Relaxed structures: Fddd TiSi2(111) on Fm-3m TaN(100)

4 cells of TiSi2(111) on 9 of TaN(100), with [1-21] along [011]; the film is strained by +1.4% and −5.0% in the plane and +0.6% along its normal. The learned potential PET-MAD placed the film on the substrate, for up to three pairs of terminations. DFT then relaxed up to 6 Å on each side of the interface, with the rest of the substrate held and the rest of the film rigid, and the same atoms of each slab alone.

The slab of Fm-3m TaN(100) alone (54 N and 54 Ta atoms), relaxed in r2SCAN+rVV10:
108
Lattice="-9.3095 0 0 -3.1032 -9.3095 0 0 0 25.6" pbc="T T F"
N -9.587 -6.307 7.028
N -6.484 -6.307 7.028
N -3.381 -6.307 7.028
N -9.587 -3.204 7.028
N -6.484 -3.204 7.028
N -3.381 -3.204 7.028
N -6.484 -0.101 7.028
N -3.381 -0.101 7.028
N -0.277 -0.101 7.028
Ta -11.14 -7.862 7.389
Ta -8.037 -7.862 7.389
Ta -4.934 -7.862 7.389
Ta -8.037 -4.759 7.389
Ta -4.934 -4.759 7.389
Ta -1.831 -4.759 7.389
Ta -8.037 -1.655 7.389
Ta -4.934 -1.655 7.389
Ta -1.831 -1.655 7.389
Ta -9.547 -6.285 9.314
Ta -6.444 -6.285 9.314
Ta -3.341 -6.285 9.314
Ta -9.547 -3.182 9.314
Ta -6.444 -3.182 9.314
Ta -3.341 -3.182 9.314
Ta -6.444 -0.079 9.314
Ta -3.341 -0.079 9.314
Ta -0.238 -0.079 9.314
N -11.098 -7.833 9.565
N -7.995 -7.833 9.565
N -4.892 -7.833 9.565
N -7.995 -4.73 9.565
N -4.892 -4.73 9.565
N -1.789 -4.73 9.565
N -7.995 -1.627 9.565
N -4.892 -1.627 9.565
N -1.789 -1.627 9.565
N -9.61 -6.299 11.569
N -6.507 -6.299 11.569
N -3.404 -6.299 11.569
N -9.61 -3.196 11.569
N -6.507 -3.196 11.569
N -3.404 -3.196 11.569
N -6.507 -0.093 11.569
N -3.404 -0.093 11.569
N -0.301 -0.093 11.569
Ta -11.154 -7.848 11.78
Ta -8.05 -7.848 11.78
Ta -4.947 -7.848 11.78
Ta -8.05 -4.745 11.78
Ta -4.947 -4.745 11.78
Ta -1.844 -4.745 11.78
Ta -8.05 -1.641 11.78
Ta -4.947 -1.641 11.78
Ta -1.844 -1.641 11.78
Ta -9.289 -9.216 13.748
Ta -6.202 -9.206 13.747
Ta -3.088 -9.216 13.749
Ta -9.301 -6.109 13.749
Ta -6.182 -6.116 13.749
Ta -3.094 -6.102 13.747
Ta -9.295 -3.003 13.747
Ta -6.203 -3.002 13.747
Ta -3.08 -3.015 13.749
N -10.855 -7.667 14.02
N -7.753 -7.656 14.023
N -4.64 -7.67 14.024
N -7.749 -4.568 14.019
N -4.652 -4.554 14.022
N -1.539 -4.562 14.027
N -7.749 -1.453 14.026
N -4.641 -1.467 14.02
N -1.548 -1.455 14.02
N -9.385 -9.282 16.012
N -6.293 -9.283 16.01
N -3.185 -9.29 16.01
N -9.393 -6.19 16.012
N -6.28 -6.18 16.013
N -3.186 -6.179 16.014
N -9.39 -3.073 16.013
N -6.293 -3.08 16.012
N -3.178 -3.082 16.012
Ta -10.949 -7.733 16.227
Ta -7.834 -7.724 16.231
Ta -4.732 -7.733 16.23
Ta -7.843 -4.628 16.227
Ta -4.736 -4.618 16.231
Ta -1.622 -4.631 16.231
Ta -7.832 -1.521 16.231
Ta -4.735 -1.526 16.227
Ta -1.639 -1.518 16.228
Ta -9.288 -9.202 18.147
Ta -6.18 -9.207 18.147
Ta -3.075 -9.204 18.147
Ta -9.289 -6.095 18.149
Ta -6.185 -6.101 18.148
Ta -3.085 -6.098 18.149
Ta -9.291 -2.996 18.148
Ta -6.181 -2.998 18.148
Ta -3.079 -3.003 18.148
N -10.853 -7.658 18.536
N -7.75 -7.66 18.536
N -4.645 -7.661 18.538
N -7.75 -4.557 18.538
N -4.647 -4.558 18.542
N -1.543 -4.557 18.545
N -7.746 -1.455 18.539
N -4.646 -1.454 18.536
N -1.542 -1.454 18.537

The strained slab of Fddd TiSi2(111) alone (64 Si and 32 Ti atoms), relaxed in r2SCAN+rVV10:
96
Lattice="-9.3095 0 0 -3.1032 -9.3095 0 0 0 28" pbc="T T F"
Si -4.15 -7.399 6.94
Si -8.029 -5.071 6.941
Si -2.599 -2.744 6.94
Si -6.477 -0.416 6.941
Si -7.505 -8.738 7.592
Si -11.384 -6.411 7.592
Si -5.953 -4.083 7.592
Si -9.833 -1.756 7.592
Ti -11.682 -8.944 7.968
Ti -6.252 -6.616 7.968
Ti -10.131 -4.29 7.968
Ti -4.7 -1.962 7.968
Ti -9.205 -7.091 8.742
Ti -3.774 -4.763 8.742
Ti -7.653 -2.436 8.742
Ti -2.222 -0.108 8.742
Si -3.998 -7.272 9.313
Si -7.878 -4.945 9.313
Si -2.447 -2.618 9.313
Si -6.326 -0.29 9.313
Si -6.946 -7.772 10.127
Si -10.825 -5.444 10.127
Si -5.395 -3.117 10.127
Si -9.274 -0.79 10.127
Si -11.082 -7.897 10.375
Si -5.652 -5.57 10.375
Si -9.53 -3.242 10.375
Si -4.1 -0.915 10.375
Si -4.756 -8.416 11.341
Si -8.635 -6.089 11.342
Si -3.204 -3.762 11.341
Si -7.083 -1.434 11.341
Ti -8.804 -8.602 11.673
Ti -3.373 -6.275 11.673
Ti -7.252 -3.948 11.673
Ti -1.822 -1.62 11.673
Ti -11.764 -9.024 12.591
Ti -6.333 -6.696 12.591
Ti -10.212 -4.369 12.591
Ti -4.782 -2.042 12.591
Si -6.506 -9.218 12.936
Si -10.385 -6.891 12.936
Si -4.954 -4.563 12.936
Si -8.833 -2.236 12.936
Si -4.051 -7.375 13.881
Si -7.93 -5.047 13.881
Si -2.499 -2.72 13.881
Si -6.378 -0.393 13.881
Si -8.213 -7.522 14.122
Si -2.783 -5.195 14.122
Si -6.662 -2.868 14.122
Si -1.231 -0.54 14.122
Si -11.188 -8.004 15.065
Si -5.758 -5.676 15.065
Si -9.637 -3.349 15.065
Si -4.206 -1.022 15.065
Ti -5.931 -8.197 15.412
Ti -9.81 -5.869 15.412
Ti -4.38 -3.542 15.412
Ti -8.258 -1.215 15.412
Ti -8.887 -8.631 16.303
Ti -3.456 -6.303 16.303
Ti -7.335 -3.976 16.303
Ti -1.905 -1.649 16.303
Si -3.61 -8.808 16.637
Si -7.489 -6.481 16.637
Si -2.059 -4.153 16.637
Si -5.938 -1.826 16.637
Si -10.504 -7.016 17.621
Si -5.074 -4.689 17.621
Si -8.953 -2.362 17.621
Si -3.522 -0.034 17.621
Si -5.332 -7.158 17.848
Si -9.211 -4.831 17.848
Si -3.78 -2.503 17.848
Si -7.659 -0.176 17.848
Si -8.298 -7.639 18.64
Si -2.867 -5.311 18.64
Si -6.746 -2.984 18.64
Si -1.315 -0.656 18.64
Ti -3.067 -7.847 19.213
Ti -6.945 -5.519 19.213
Ti -1.515 -3.192 19.213
Ti -5.394 -0.865 19.213
Ti -6.017 -8.281 20.011
Ti -9.896 -5.954 20.011
Ti -4.465 -3.626 20.011
Ti -8.344 -1.299 20.011
Si -10.185 -8.482 20.371
Si -4.754 -6.154 20.371
Si -8.633 -3.827 20.371
Si -3.203 -1.499 20.371
Si -8.127 -7.471 21.012
Si -2.696 -5.144 21.012
Si -6.575 -2.816 21.012
Si -1.145 -0.489 21.012
